Relaxed surfaces of CdBe5Se6 (P21)

Miller indices refer to the conventional cell with roughly a = 7.5 Å, b = 6.2 Å, c = 9.9 Å, beta = 100.9°. A slab's termination, or an adsorbate's site, needn't be the most stable one. Unless it was free, the lattice is the bulk crystal's, which may come from another functional.

A (100) slab (20 Be, 4 Cd and 24 Se atoms), relaxed in r2SCAN:
48
Lattice="6.1802 0 0 0 9.9574 0 0 0 28.5841" pbc="T T F"
Se 0.898 6.133 7.005
Se 3.977 4.379 7.823
Be 2.84 6.176 7.873
Be 6.072 4.685 8.211
Se 0.87 0.393 8.345
Cd 0.075 7.924 8.721
Be 2.815 9.898 8.986
Se 3.622 7.854 9.069
Be 3.157 3.637 9.742
Se 3.982 1.536 9.852
Se 0.854 3.612 9.874
Be 0.054 1.47 10.089
Se 0.849 7.024 11.138
Be 3.095 6.981 11.15
Se 3.933 4.912 11.472
Be 0.052 4.971 11.509
Se 0.498 0.688 12.21
Cd 3.098 0.723 12.19
Be 0.024 8.432 12.642
Se 3.968 8.281 12.727
Se 0.847 4.247 13.469
Be 3.142 4.32 13.513
Be 0.026 2.2 13.86
Se 3.972 2.308 14.035
Se 0.882 7.649 14.549
Be 3.116 7.757 14.724
Be 0.052 5.638 15.072
Se 3.937 5.71 15.115
Be 3.114 1.526 15.942
Se 0.878 1.677 15.857
Cd 0.008 9.234 16.394
Se 3.588 9.269 16.374
Se 0.843 5.046 17.112
Be 3.142 4.986 17.075
Se 3.939 2.933 17.446
Be 0.005 2.976 17.434
Be 3.145 8.487 18.495
Se 3.944 6.346 18.71
Se 0.892 8.421 18.732
Be 0.067 6.321 18.843
Se 0.531 2.103 19.515
Be 5.905 0.06 19.598
Cd 3.165 2.034 19.863
Se 3.96 9.564 20.239
Be 2.981 5.272 20.373
Be 5.93 3.782 20.711
Se 0.887 5.579 20.761
Se 3.988 3.825 21.579

A (100) slab (20 Be, 4 Cd and 24 Se atoms), relaxed in r2SCAN:
48
Lattice="6.1802 0 0 0 9.9574 0 0 0 28.24" pbc="T T F"
Se 0.863 7.048 7.116
Se 3.961 4.88 7.64
Be 2.895 6.729 7.751
Be 6.032 5.387 8.042
Se 0.362 0.687 8.287
Cd 2.85 0.614 8.585
Be 0.09 8.443 8.709
Se 3.985 8.273 8.83
Se 0.858 4.235 9.615
Be 3.177 4.344 9.66
Be 0.027 2.137 9.967
Se 3.971 2.308 10.147
Se 0.893 7.62 10.661
Be 3.126 7.755 10.863
Be 0.073 5.624 11.26
Se 3.952 5.723 11.308
Se 0.886 1.708 12.012
Be 3.112 1.533 12.057
Cd 0 9.268 12.44
Se 3.591 9.276 12.491
Se 0.858 5.025 13.314
Be 3.151 5.01 13.279
Se 3.976 2.956 13.518
Be 0.032 2.946 13.664
Be 3.122 8.422 14.576
Se 0.886 8.413 14.721
Se 3.948 6.344 14.926
Be 0.061 6.358 14.961
Se 0.501 2.092 15.749
Cd 3.09 2.1 15.8
Se 3.976 9.66 16.228
Be 0.022 9.835 16.183
Se 0.862 5.645 16.932
Be 3.164 5.744 16.98
Be 0.036 3.613 17.377
Se 3.983 3.748 17.579
Se 0.881 9.06 18.093
Be 3.117 9.232 18.273
Be 0.087 7.024 18.58
Se 3.948 7.133 18.625
Se 0.895 3.095 19.41
Be 3.18 2.925 19.531
Cd 5.94 0.797 19.655
Se 3.452 0.723 19.953
Be 2.942 5.981 20.198
Be 5.985 4.639 20.489
Se 0.871 6.489 20.6
Se 3.953 4.32 21.124

A (10-1) slab (20 Be, 4 Cd and 24 Se atoms), relaxed in r2SCAN:
48
Lattice="6.1802 0 0 0 11.2864 0 0 0 25.5377" pbc="T T F"
Se 3.962 0.33 7.073
Se 3.939 7.257 7.073
Se 3.933 3.764 7.466
Be 5.892 7.473 7.772
Be 5.874 0.104 7.899
Be 5.989 3.746 7.894
Se 0.908 5.645 8.003
Cd 3.177 9.44 8.214
Be 3.251 1.919 8.43
Be 3.193 5.624 8.36
Se 0.861 1.89 8.498
Se 0.531 9.415 8.484
Cd 0.015 5.696 10.525
Se 3.939 1.843 10.604
Se 3.595 5.697 10.624
Be 0.043 1.831 10.661
Be 0.005 9.482 10.73
Se 3.948 9.464 10.769
Be 3.128 3.691 11.635
Se 0.849 0.016 11.683
Be 3.152 0.03 11.727
Se 0.884 3.579 11.742
Be 3.122 7.639 11.736
Se 0.884 7.766 11.832
Se 3.974 3.568 13.706
Be 0.062 0.019 13.811
Be 0.032 3.695 13.802
Se 3.974 7.756 13.796
Se 3.939 0.032 13.854
Be 0.038 7.644 13.902
Se 0.858 1.871 14.768
Be 3.095 1.852 14.808
Se 0.505 5.638 14.914
Se 0.849 9.492 14.934
Be 3.133 9.503 14.876
Cd 3.105 5.638 15.013
Se 3.951 9.445 17.039
Se 3.621 1.92 17.054
Be 0.16 9.416 17.107
Be 0.103 5.71 17.178
Cd 0.087 1.894 17.324
Se 3.998 5.69 17.534
Be 2.899 7.588 17.644
Be 2.784 11.231 17.639
Be 2.802 3.862 17.765
Se 0.843 7.571 18.072
Se 0.849 4.078 18.465
Se 0.872 11.004 18.465

A (102) slab (30 Be, 6 Cd and 36 Se atoms), relaxed in r2SCAN with the first 24 atoms held:
72
Lattice="6.1802 0 0 0 19.5102 0 0 0 24.0966" pbc="T T F"
Se 3.556 1.095 10.985
Cd 6.136 1.098 10.968
Se 0.466 5.399 11.038
Be 0.005 7.638 10.952
Se 3.952 7.814 10.959
Be 3.117 11.914 10.966
Se 0.822 11.962 10.976
Se 3.912 14.042 11.047
Cd 3.046 5.396 11.055
Be 0.026 14.091 11.057
Se 0.862 18.191 11.064
Be 3.095 18.366 11.071
Se 0.867 8.822 12.641
Se 3.952 10.763 12.679
Be 3.094 8.727 12.789
Be 0.005 10.881 12.785
Se 0.821 15.133 12.895
Be 3.118 15.221 12.859
Be 0.028 17.277 12.926
Se 3.911 17.365 12.89
Be 3.095 2.108 13
Be 0.004 4.262 12.996
Se 0.862 2.225 13.107
Se 3.957 4.166 13.144
Se 3.939 1.343 7.06
Se 0.873 11.496 7.134
Se 3.424 14.187 7.212
Se 0.837 5.551 7.279
Se 3.927 7.661 7.311
Se 0.35 18.292 7.263
Cd 5.909 13.733 7.495
Cd 2.856 18.613 7.527
Be 5.901 0.802 7.666
Be 2.797 12.197 7.73
Be 2.916 5.818 7.75
Be 5.998 7.35 7.798
Se 0.845 2.309 8.786
Be 3.092 2.182 8.924
Se 3.939 4.254 8.852
Be 0.001 4.407 8.984
Be 3.148 8.746 9.085
Be 0.073 10.831 9.101
Se 3.919 10.896 9.092
Se 0.838 8.699 9.16
Be 3.072 15.096 9.228
Be 6.166 17.281 9.22
Se 0.824 15.222 9.317
Se 3.929 17.166 9.379
Se 3.598 7.561 14.726
Se 0.508 11.93 14.735
Se 3.952 14.335 14.738
Se 0.828 18.424 14.724
Se 3.919 0.995 14.776
Be 0.037 14.192 14.782
Be 3.153 18.377 14.788
Be 0.055 1.058 14.865
Se 0.853 5.21 14.854
Be 3.114 5.265 14.919
Cd 0.032 7.702 14.898
Cd 3.118 11.864 14.935
Be 2.907 15.647 16.102
Be 5.989 17.041 16.088
Be 2.899 2.398 16.154
Be 5.995 3.829 16.189
Be 2.929 8.973 16.287
Be 6.015 10.534 16.299
Se 0.848 15.222 16.584
Se 3.935 17.435 16.647
Se 0.84 2.015 16.72
Se 3.931 4.217 16.715
Se 0.935 8.868 17.039
Se 4.021 10.646 17.04

A (10-2) slab (30 Be, 6 Cd and 36 Se atoms), relaxed in r2SCAN with the first 26 atoms held:
72
Lattice="6.1802 0 0 0 16.3789 0 0 0 27.367" pbc="T T F"
Se 0.862 5.827 11.214
Be 0.028 1.733 11.671
Se 3.911 1.731 11.766
Se 0.822 15.981 12.039
Be 3.117 16.01 11.999
Be 0.005 11.69 12.557
Se 3.952 11.614 12.716
Be 3.094 9.572 12.832
Se 3.957 5.026 12.983
Se 0.867 9.671 12.978
Be 0.004 5.125 13.129
Se 0.862 3.083 13.246
Be 3.095 3.007 13.404
Se 3.912 15.095 13.922
Be 0.026 15.066 13.963
Se 0.821 12.966 14.195
Be 3.118 12.964 14.29
Se 3.952 8.87 14.747
Be 0.005 8.725 14.812
Se 0.466 6.474 14.948
Cd 3.046 6.46 14.937
Se 3.556 2.202 15.495
Cd 6.136 2.217 15.505
Be 3.095 16.33 15.63
Se 0.862 16.186 15.696
Be 0.028 12.091 16.153
Se 3.936 7.651 7.314
Se 0.842 5.596 7.591
Be 6.012 7.48 7.793
Se 3.919 1.393 8.022
Be 2.92 5.925 8.03
Se 3.945 11.054 8.338
Se 0.839 15.548 8.335
Be 5.977 1.032 8.572
Se 0.897 9.224 8.597
Be 2.896 16.049 8.76
Be 3.181 9.052 8.867
Be 5.903 10.998 9.083
Be 0.047 4.693 9.458
Se 3.926 4.689 9.503
Se 0.823 2.573 9.718
Be 3.149 2.562 9.758
Be 0.022 14.784 10.26
Se 3.938 14.891 10.254
Cd 3.098 12.398 10.353
Se 0.485 12.502 10.499
Se 3.586 8.234 11.013
Cd 0.02 8.27 10.951
Be 3.102 5.987 11.18
Se 3.906 12.109 16.224
Be 3.113 10.036 16.436
Se 0.824 9.989 16.503
Be 0.014 5.714 17.068
Se 3.95 5.589 17.249
Be 3.093 3.515 17.417
Se 0.847 3.648 17.533
Se 3.927 15.368 17.476
Be 6.164 15.484 17.627
Se 0.822 13.423 17.758
Be 3.069 13.337 17.9
Be 2.884 7.203 18.21
Se 3.927 9.129 18.398
Be 0.133 9.041 18.477
Se 0.832 6.979 18.641
Be 5.9 2.287 18.824
Cd 2.848 0.637 19.148
Se 3.943 2.909 19.368
Se 0.348 0.326 19.462
Be 2.775 10.57 19.637
Cd 5.922 12.144 19.739
Se 3.429 12.595 19.976
Se 0.871 9.962 20.363
